Relaxed point defects in MgTiN2 (R-3m)

Each is one defect in a periodic cell, named by the atoms that it adds and removes. Nearby atoms may have rearranged, and its site needn't be the most stable one. Unless it was free, the lattice is the bulk crystal's, which may come from another functional.

Ti in place of one N atom (Mg20N39Ti21, charge +5), loosely relaxed in r2SCAN:
80
Lattice="-7.5259 -4.3451 4.9792 7.5259 -4.3451 4.9792 0 1.738 9.9585" pbc="T T T"
Ti -1.589 -0.919 2.419
Ti 1.588 -0.897 2.414
N -4.539 -2.616 3.629
N -1.514 -2.617 3.604
N 1.514 -2.631 3.604
N 4.539 -2.61 3.624
Mg 0.003 -2.288 4.889
Mg -2.988 -1.735 4.935
Mg 2.981 -1.738 4.938
Mg -4.518 -4.316 4.974
Mg 4.521 -4.321 4.973
Ti -0.005 -0.007 5.334
N -1.442 -0.827 6.192
N 1.441 -0.831 6.193
N -6.042 -3.473 6.348
N -2.975 -3.47 6.307
N 2.977 -3.481 6.309
N 6.039 -3.465 6.346
N 0.004 -3.569 6.355
Ti 0.004 -5.284 7.431
Ti -4.496 -2.564 7.385
Ti 4.501 -2.566 7.379
Ti -3.02 -5.201 7.49
Ti 3.027 -5.186 7.475
Ti -1.522 -2.696 7.492
Ti 1.502 -2.695 7.486
Ti -0.002 0.002 7.821
N -0.003 -6.969 8.588
N -4.485 -4.351 8.577
N 4.476 -4.354 8.582
N -1.511 -4.333 8.601
N 1.503 -4.336 8.598
N -2.998 -1.73 8.574
N 0 -1.745 8.634
N 2.998 -1.719 8.577
Mg -1.511 -6.073 9.938
Mg 1.51 -6.075 9.936
Mg -5.559 -3.201 9.855
Mg 5.549 -3.205 9.853
Mg -0.003 -8.649 10.012
Mg -2.927 -3.485 9.965
Mg -0.002 -3.486 9.952
Mg 2.918 -3.482 9.958
Mg -1.537 -0.893 9.976
Mg 1.533 -0.889 9.977
N -3.047 -5.211 11.278
N -0.002 -5.225 11.294
N 3.037 -5.209 11.279
N -4.439 -2.554 11.325
N -1.498 -2.612 11.292
N 1.496 -2.607 11.288
N 4.435 -2.57 11.331
N -0.004 0.028 11.333
Ti -0.008 -6.875 12.368
Ti -2.987 -1.78 12.45
Ti 0.009 -1.732 12.367
Ti -4.467 -4.357 12.467
Ti -1.479 -4.331 12.462
Ti 1.483 -4.339 12.458
Ti 4.46 -4.335 12.456
Ti 2.982 -1.766 12.451
N -1.534 -6.052 13.556
N 1.531 -6.049 13.553
N -6.02 -3.48 13.613
N -3.027 -3.477 13.582
N -0.002 -3.493 13.579
N 3.029 -3.484 13.58
N 6.017 -3.478 13.615
Mg 0 -5.257 14.908
Mg -3.063 -5.14 14.943
Mg 3.066 -5.145 14.941
Mg -1.544 -2.699 14.941
Mg 1.544 -2.706 14.935
N -0.003 -7.048 16.132
N -1.511 -4.392 16.278
N 1.507 -4.39 16.281
N -4.538 -4.312 16.281
N 4.538 -4.309 16.275
Ti -1.562 -6.029 17.458
Ti 1.585 -6.028 17.462

Ti in place of one N atom (Mg20N39Ti21, charge +7), relaxed in r2SCAN:
80
Lattice="-7.5259 -4.3451 4.9792 7.5259 -4.3451 4.9792 0 1.738 9.9585" pbc="T T T"
Ti -1.653 -0.942 2.348
Ti 1.654 -0.937 2.347
N -4.529 -2.622 3.635
N -1.493 -2.566 3.612
N 1.506 -2.571 3.601
N 4.531 -2.621 3.634
Mg 0.015 -2.336 4.937
Mg -2.981 -1.731 4.937
Mg 2.98 -1.731 4.936
Mg -4.512 -4.317 4.967
Mg 4.513 -4.324 4.967
Ti -0.022 -0.016 5.257
N -1.423 -0.811 6.177
N 1.403 -0.807 6.158
N -6.043 -3.475 6.347
N -2.977 -3.482 6.319
N 2.977 -3.491 6.32
N 6.041 -3.474 6.347
N 0.004 -3.587 6.388
Ti -0.001 -5.316 7.435
Ti -4.518 -2.576 7.377
Ti 4.512 -2.571 7.369
Ti -2.98 -5.177 7.491
Ti 2.986 -5.174 7.482
Ti -1.513 -2.697 7.502
Ti 1.502 -2.702 7.5
Ti 0.002 0.006 7.776
N 0 -6.978 8.588
N -4.529 -4.36 8.576
N 4.525 -4.364 8.58
N -1.521 -4.338 8.607
N 1.518 -4.339 8.606
N -2.998 -1.72 8.58
N 0.001 -1.747 8.617
N 3.001 -1.717 8.578
Mg -1.519 -6.073 9.935
Mg 1.52 -6.073 9.933
Mg -5.525 -3.191 9.916
Mg 5.504 -3.174 9.902
Mg -0.001 -8.653 10.006
Mg -2.921 -3.479 9.973
Mg -0.002 -3.483 9.951
Mg 2.914 -3.479 9.972
Mg -1.526 -0.9 9.957
Mg 1.528 -0.899 9.957
N -3.047 -5.208 11.288
N 0.001 -5.207 11.263
N 3.038 -5.209 11.293
N -1.489 -2.615 11.307
N 1.489 -2.617 11.308
N -0.003 0.033 11.328
N -4.417 -2.537 11.354
N 4.414 -2.539 11.354
Ti -0.004 -6.764 12.302
Ti -0.001 -1.706 12.368
Ti -4.457 -4.374 12.477
Ti 4.461 -4.372 12.474
Ti -1.493 -4.276 12.478
Ti 1.502 -4.286 12.466
Ti -3.007 -1.77 12.469
Ti 3.002 -1.774 12.477
N -1.49 -6.095 13.549
N 1.488 -6.097 13.553
N -6.021 -3.482 13.591
N -3.01 -3.48 13.585
N -0.003 -3.485 13.591
N 3.01 -3.486 13.587
N 6.022 -3.482 13.594
Mg 0.001 -5.266 14.902
Mg -3.058 -5.136 14.946
Mg 3.057 -5.149 14.941
Mg -1.541 -2.7 14.956
Mg 1.54 -2.719 14.954
N 0 -7.097 16.093
N -1.515 -4.389 16.29
N 1.511 -4.394 16.291
N -4.531 -4.319 16.253
N 4.529 -4.324 16.256
Ti -1.584 -6.041 17.483
Ti 1.586 -6.039 17.487

Ti in place of one N atom (Mg20N39Ti21, charge +6, atomic moments summing to 0.6 μB), loosely relaxed in r2SCAN:
80
Lattice="-7.5259 -4.3451 4.9792 7.5259 -4.3451 4.9792 0 1.738 9.9585" pbc="T T T"
Ti -1.628 -0.93 2.381
Ti 1.629 -0.924 2.375
N -4.533 -2.62 3.632
N -1.505 -2.593 3.609
N 1.511 -2.6 3.602
N 4.532 -2.617 3.63
Mg 0.011 -2.318 4.913
Mg -2.983 -1.733 4.938
Mg 2.979 -1.735 4.937
Mg -4.515 -4.317 4.971
Mg 4.517 -4.324 4.97
Ti -0.02 -0.017 5.277
N -1.431 -0.819 6.192
N 1.415 -0.817 6.174
N -6.039 -3.473 6.346
N -2.976 -3.477 6.313
N 2.976 -3.485 6.314
N 6.037 -3.47 6.345
N 0.003 -3.576 6.373
Ti -0.001 -5.301 7.43
Ti -4.513 -2.576 7.38
Ti 4.51 -2.569 7.37
Ti -3.001 -5.183 7.491
Ti 3.002 -5.175 7.481
Ti -1.516 -2.698 7.499
Ti 1.501 -2.701 7.498
Ti 0.001 0.007 7.806
N -0.001 -6.974 8.586
N -4.506 -4.355 8.578
N 4.503 -4.36 8.582
N -1.517 -4.338 8.605
N 1.515 -4.338 8.605
N -2.997 -1.722 8.578
N 0.001 -1.746 8.625
N 2.999 -1.716 8.577
Mg -1.514 -6.074 9.936
Mg 1.515 -6.075 9.935
Mg -5.543 -3.197 9.889
Mg 5.522 -3.183 9.877
Mg -0.001 -8.649 10.009
Mg -2.923 -3.482 9.969
Mg -0.002 -3.487 9.952
Mg 2.917 -3.48 9.966
Mg -1.53 -0.897 9.968
Mg 1.531 -0.895 9.967
N -3.05 -5.211 11.281
N -0.001 -5.218 11.277
N 3.04 -5.21 11.287
N -1.492 -2.615 11.3
N 1.492 -2.616 11.3
N 4.424 -2.551 11.341
N -4.427 -2.545 11.339
N -0.001 0.03 11.329
Ti -0.004 -6.806 12.334
Ti 0.003 -1.713 12.364
Ti -4.459 -4.366 12.472
Ti 4.461 -4.361 12.466
Ti -1.488 -4.299 12.474
Ti 1.496 -4.308 12.464
Ti -2.999 -1.771 12.46
Ti 2.996 -1.77 12.466
N -1.508 -6.073 13.55
N 1.507 -6.075 13.552
N -6.018 -3.48 13.602
N -3.016 -3.479 13.583
N -0.003 -3.489 13.585
N 3.016 -3.484 13.584
N 6.02 -3.479 13.606
Mg 0.001 -5.261 14.908
Mg -3.061 -5.135 14.945
Mg 3.061 -5.147 14.942
Mg -1.543 -2.698 14.949
Mg 1.541 -2.713 14.946
N -0.005 -7.082 16.108
N -1.51 -4.39 16.285
N 1.51 -4.393 16.286
N -4.534 -4.315 16.264
N 4.536 -4.317 16.265
Ti -1.58 -6.038 17.472
Ti 1.587 -6.034 17.475

Ti in place of one Mg atom (Mg48N98Ti50, charge +2), relaxed in r2SCAN:
196
Lattice="10.5363 -6.0831 -4.9792 0 12.1663 -4.9792 10.5363 6.0831 4.9792" pbc="T T T"
Ti 10.536 6.084 -9.954
N 10.537 4.412 -8.689
N 9.087 6.919 -8.689
N 11.986 6.919 -8.689
Ti 7.487 7.844 -7.452
Ti 13.589 7.844 -7.452
Ti 10.537 2.557 -7.45
Ti 9.022 5.21 -7.445
Ti 12.05 5.21 -7.446
Ti 10.537 7.846 -7.448
N 10.537 0.893 -6.329
N 9.038 3.486 -6.337
N 12.035 3.486 -6.337
N 7.54 6.084 -6.337
N 10.537 6.079 -6.326
N 13.534 6.085 -6.337
N 6.042 8.677 -6.33
N 9.038 8.677 -6.337
N 12.035 8.677 -6.337
N 15.032 8.677 -6.33
Mg 9.025 -3.465 -4.979
Mg 7.525 -0.869 -4.978
Mg 10.537 -0.862 -4.981
Mg 6.021 1.738 -4.978
Mg 9.028 1.741 -4.976
Mg 12.046 1.741 -4.976
Mg 4.516 4.345 -4.978
Mg 7.525 4.344 -4.976
Mg 10.537 4.345 -4.977
Mg 13.548 4.344 -4.976
Mg 6.023 6.946 -4.976
Mg 15.051 6.946 -4.976
Mg 3.012 6.951 -4.979
Mg 9.033 6.951 -4.978
Mg 12.04 6.951 -4.978
Mg 1.512 9.549 -4.978
Mg 4.524 9.555 -4.981
Mg 7.531 9.559 -4.977
Mg 10.537 9.561 -4.977
Mg 13.542 9.56 -4.977
Mg 16.55 9.555 -4.981
N 7.522 -2.612 -3.636
N 10.537 -2.605 -3.633
N 13.552 -2.612 -3.636
N 6.021 -0.003 -3.634
N 9.032 -0.001 -3.635
N 12.041 -0.001 -3.635
N 15.052 -0.003 -3.634
N 4.512 2.605 -3.634
N 7.527 2.607 -3.636
N 10.537 2.607 -3.636
N 13.547 2.606 -3.636
N 16.561 2.605 -3.634
N 3.008 5.217 -3.634
N 6.022 5.213 -3.636
N 9.031 5.214 -3.636
N 12.042 5.214 -3.636
N 15.052 5.213 -3.636
N 18.066 5.217 -3.634
N 1.498 7.82 -3.636
N 4.518 7.821 -3.635
N 7.527 7.82 -3.637
N 10.537 7.821 -3.637
N 13.547 7.82 -3.637
N 16.555 7.821 -3.635
N 19.575 7.82 -3.636
N 3.016 10.424 -3.632
N 6.022 10.428 -3.636
N 9.032 10.427 -3.637
N 12.042 10.427 -3.637
N 15.052 10.429 -3.636
N 18.058 10.424 -3.632
N 4.513 13.042 -3.636
N 7.525 13.038 -3.634
N 10.537 13.038 -3.634
N 13.548 13.038 -3.634
N 16.56 13.042 -3.636
Ti 6.034 -1.714 -2.49
Ti 9.037 -1.724 -2.494
Ti 12.036 -1.724 -2.495
Ti 15.039 -1.714 -2.491
Ti 4.519 0.881 -2.482
Ti 7.53 0.882 -2.489
Ti 10.537 0.879 -2.489
Ti 13.545 0.882 -2.489
Ti 16.556 0.881 -2.483
Ti 3.021 3.469 -2.483
Ti 6.027 3.483 -2.487
Ti 9.035 3.482 -2.489
Ti 12.038 3.482 -2.489
Ti 15.046 3.483 -2.486
Ti 18.053 3.469 -2.483
Ti 1.536 6.083 -2.489
Ti 4.524 6.083 -2.489
Ti 7.534 6.083 -2.489
Ti 10.537 6.083 -2.489
Ti 13.54 6.083 -2.489
Ti 16.549 6.083 -2.489
Ti 19.537 6.082 -2.489
Ti 3.022 8.697 -2.495
Ti 6.028 8.682 -2.491
Ti 9.035 8.684 -2.489
Ti 12.038 8.684 -2.489
Ti 15.046 8.682 -2.491
Ti 18.052 8.696 -2.495
Ti 4.518 11.285 -2.495
Ti 7.529 11.284 -2.488
Ti 10.536 11.287 -2.488
Ti 13.543 11.284 -2.489
Ti 16.554 11.284 -2.495
Ti 6.036 13.88 -2.487
Ti 9.038 13.891 -2.483
Ti 12.036 13.89 -2.484
Ti 15.039 13.88 -2.488
N 4.514 -0.876 -1.341
N 7.525 -0.872 -1.344
N 10.537 -0.872 -1.344
N 13.549 -0.872 -1.344
N 16.56 -0.876 -1.342
N 3.016 1.742 -1.345
N 6.022 1.737 -1.342
N 9.032 1.738 -1.341
N 12.041 1.738 -1.341
N 15.051 1.738 -1.342
N 18.057 1.742 -1.345
N 1.498 4.346 -1.341
N 4.518 4.345 -1.343
N 7.527 4.345 -1.341
N 10.537 4.345 -1.341
N 13.547 4.346 -1.341
N 16.555 4.345 -1.342
N 19.575 4.346 -1.341
N 3.008 6.949 -1.344
N 18.065 6.949 -1.344
N 6.022 6.953 -1.342
N 9.031 6.952 -1.342
N 12.042 6.952 -1.342
N 15.052 6.953 -1.341
N 4.512 9.561 -1.344
N 7.527 9.559 -1.342
N 10.537 9.559 -1.342
N 13.547 9.559 -1.342
N 16.561 9.561 -1.344
N 6.021 12.169 -1.344
N 9.033 12.166 -1.343
N 12.042 12.166 -1.343
N 15.053 12.169 -1.344
N 7.521 14.778 -1.342
N 10.537 14.771 -1.345
N 13.552 14.778 -1.342
Mg 3.023 0 0.001
Mg 6.023 0 0.001
Mg 9.031 0 0.001
Mg 12.042 0 0.001
Mg 15.051 0 0.001
Mg 18.05 0 0.001
Mg 1.512 2.618 0
Mg 4.523 2.611 0.004
Mg 7.531 2.606 -0.001
Mg 10.537 2.606 -0.001
Mg 13.542 2.607 -0.001
Mg 16.55 2.611 0.004
Mg 3.012 5.214 0.001
Mg 6.023 5.22 -0.002
Mg 9.033 5.215 0.001
Mg 12.04 5.215 0.001
Mg 15.05 5.219 -0.001
Mg 4.516 7.821 0.001
Mg 7.526 7.822 -0.001
Mg 10.537 7.821 0
Mg 13.548 7.822 -0.001
Mg 6.021 10.428 0.001
Mg 9.028 10.425 -0.002
Mg 12.046 10.425 -0.002
Mg 7.525 13.034 0.001
Mg 10.537 13.028 0.003
Mg 9.025 15.632 0.001
N 10.536 6.087 1.349
N 6.042 3.488 1.352
N 9.038 3.488 1.359
N 12.035 3.488 1.359
N 15.032 3.488 1.352
N 7.539 6.081 1.359
N 13.534 6.082 1.359
N 9.038 8.68 1.359
N 12.035 8.681 1.359
N 10.537 11.273 1.352
Ti 7.487 4.323 2.474
Ti 10.536 4.321 2.473
Ti 13.585 4.323 2.475
Ti 9.025 6.956 2.469
Ti 12.051 6.955 2.469
Ti 10.537 9.608 2.472
N 9.087 5.246 3.71
N 11.988 5.246 3.709
N 10.536 7.755 3.711

Mg in place of one Ti atom (Mg50N98Ti48, charge -2), relaxed in r2SCAN:
196
Lattice="10.5363 -6.0831 -4.9792 0 12.1663 -4.9792 10.5363 6.0831 4.9792" pbc="T T T"
N 10.536 4.346 -8.616
N 9.031 6.951 -8.617
N 12.041 6.951 -8.617
Ti 10.537 2.606 -7.464
Ti 9.027 5.213 -7.466
Ti 12.045 5.213 -7.465
Ti 7.526 7.821 -7.462
Ti 10.536 7.826 -7.467
Ti 13.547 7.822 -7.461
N 10.537 0.872 -6.321
N 9.032 3.476 -6.327
N 12.041 3.475 -6.327
N 7.525 6.083 -6.326
N 10.536 6.083 -6.314
N 13.547 6.083 -6.326
N 6.024 8.688 -6.321
N 9.031 8.69 -6.326
N 12.041 8.69 -6.326
N 15.048 8.688 -6.321
Mg 9.031 -3.476 -4.979
Mg 7.524 -0.867 -4.978
Mg 10.536 -0.865 -4.978
Mg 6.023 1.733 -4.979
Mg 9.032 1.741 -4.977
Mg 12.042 1.742 -4.977
Mg 4.513 4.35 -4.979
Mg 7.516 4.339 -4.978
Mg 13.556 4.338 -4.977
Mg 10.537 4.355 -4.965
Mg 16.558 4.35 -4.978
Mg 3.012 6.949 -4.98
Mg 9.04 6.945 -4.964
Mg 12.031 6.946 -4.963
Mg 6.024 6.951 -4.976
Mg 15.048 6.952 -4.976
Mg 1.505 9.558 -4.979
Mg 4.519 9.557 -4.978
Mg 7.53 9.556 -4.975
Mg 10.537 9.57 -4.975
Mg 13.542 9.556 -4.975
Mg 16.554 9.557 -4.978
N 8.965 5.172 -3.662
N 12.108 5.173 -3.661
N 10.535 7.898 -3.66
N 7.524 -2.607 -3.639
N 10.536 -2.608 -3.638
N 13.548 -2.607 -3.639
N 6.012 -0.006 -3.636
N 9.03 0.001 -3.64
N 12.042 0.001 -3.64
N 15.061 -0.006 -3.637
N 4.513 2.605 -3.635
N 7.509 2.589 -3.638
N 10.537 2.608 -3.641
N 13.568 2.587 -3.64
N 16.561 2.605 -3.636
N 3.003 5.21 -3.636
N 5.998 5.208 -3.638
N 15.073 5.208 -3.638
N 18.07 5.211 -3.636
N 1.505 7.819 -3.64
N 4.515 7.821 -3.638
N 7.528 7.82 -3.638
N 13.544 7.82 -3.637
N 16.557 7.821 -3.638
N 19.567 7.819 -3.64
N 3.01 10.428 -3.638
N 6.023 10.427 -3.638
N 15.051 10.428 -3.639
N 18.063 10.428 -3.638
N 9.026 10.455 -3.639
N 12.047 10.456 -3.639
N 4.517 13.035 -3.639
N 7.525 13.045 -3.637
N 10.536 13.04 -3.636
N 13.547 13.045 -3.637
N 16.555 13.036 -3.639
Ti 6.026 -1.731 -2.49
Ti 9.029 -1.728 -2.488
Ti 12.044 -1.727 -2.487
Ti 15.046 -1.73 -2.49
Ti 4.524 0.867 -2.49
Ti 7.544 0.895 -2.488
Ti 10.536 0.886 -2.476
Ti 13.528 0.896 -2.49
Ti 16.549 0.868 -2.491
Ti 3.013 3.481 -2.489
Ti 6.029 3.48 -2.502
Ti 9.057 3.534 -2.494
Ti 12.007 3.533 -2.489
Ti 15.039 3.478 -2.502
Ti 18.056 3.481 -2.489
Ti 1.513 6.083 -2.489
Ti 4.545 6.084 -2.49
Ti 7.582 6.085 -2.49
Mg 10.536 6.083 -2.489
Ti 13.49 6.08 -2.491
Ti 16.527 6.082 -2.488
Ti 19.559 6.083 -2.489
Ti 9.065 8.632 -2.488
Ti 12.015 8.631 -2.484
Ti 3.016 8.685 -2.489
Ti 6.033 8.687 -2.476
Ti 15.043 8.685 -2.476
Ti 18.059 8.684 -2.489
Ti 4.524 11.298 -2.488
Ti 7.545 11.269 -2.489
Ti 10.537 11.279 -2.504
Ti 13.528 11.27 -2.491
Ti 16.548 11.298 -2.489
Ti 6.026 13.895 -2.489
Ti 9.028 13.892 -2.491
Ti 12.043 13.893 -2.491
Ti 15.046 13.896 -2.489
N 4.517 -0.87 -1.339
N 7.525 -0.88 -1.341
N 10.536 -0.875 -1.342
N 13.548 -0.88 -1.342
N 16.555 -0.87 -1.34
N 3.01 1.737 -1.341
N 6.021 1.738 -1.34
N 9.025 1.711 -1.34
N 12.047 1.712 -1.34
N 15.05 1.738 -1.34
N 18.062 1.737 -1.341
N 1.505 4.346 -1.339
N 4.516 4.344 -1.341
N 7.529 4.345 -1.341
N 10.538 4.267 -1.319
N 13.545 4.346 -1.34
N 16.558 4.344 -1.34
N 19.568 4.347 -1.339
N 3.003 6.955 -1.343
N 5.999 6.957 -1.341
N 8.965 6.993 -1.318
N 12.108 6.994 -1.317
N 15.075 6.958 -1.34
N 18.07 6.955 -1.342
N 4.512 9.561 -1.343
N 7.505 9.578 -1.339
N 10.535 9.557 -1.338
N 13.564 9.576 -1.34
N 16.56 9.561 -1.343
N 6.012 12.172 -1.341
N 9.03 12.165 -1.338
N 12.042 12.165 -1.339
N 15.06 12.172 -1.342
N 7.525 14.773 -1.34
N 10.536 14.773 -1.341
N 13.548 14.773 -1.339
Mg 0 0 0
Mg 3.012 0 0.001
Mg 6.025 -0.001 0.001
Mg 9.026 -0.001 0.001
Mg 12.046 0 0
Mg 15.048 0 0
Mg 18.061 -0.001 0
Mg 1.505 2.608 0.001
Mg 4.518 2.608 0
Mg 7.53 2.609 -0.004
Mg 10.536 2.596 -0.003
Mg 13.542 2.609 -0.003
Mg 16.554 2.608 -0.001
Mg 3.013 5.216 0.001
Mg 6.024 5.214 -0.003
Mg 9.042 5.219 -0.016
Mg 12.033 5.22 -0.015
Mg 15.049 5.214 -0.003
Mg 4.515 7.815 -0.001
Mg 7.517 7.827 -0.002
Mg 10.536 7.81 -0.013
Mg 13.557 7.826 -0.001
Mg 9.031 10.424 -0.002
Mg 12.041 10.424 -0.001
Mg 7.523 13.032 0
Mg 10.536 13.031 -0.001
Mg 9.031 15.641 0
N 6.024 3.477 1.342
N 9.031 3.476 1.348
N 12.041 3.476 1.348
N 15.048 3.477 1.342
N 7.526 6.083 1.347
N 10.536 6.083 1.335
N 13.547 6.083 1.347
N 9.032 8.69 1.349
N 12.041 8.69 1.349
N 10.536 11.293 1.343
Ti 7.526 4.343 2.483
Ti 10.536 4.339 2.488
Ti 13.547 4.344 2.483
Ti 9.028 6.953 2.487
Ti 12.045 6.953 2.487
Ti 10.535 9.559 2.485
N 9.031 5.214 3.638
N 12.041 5.214 3.638
N 10.536 7.819 3.638
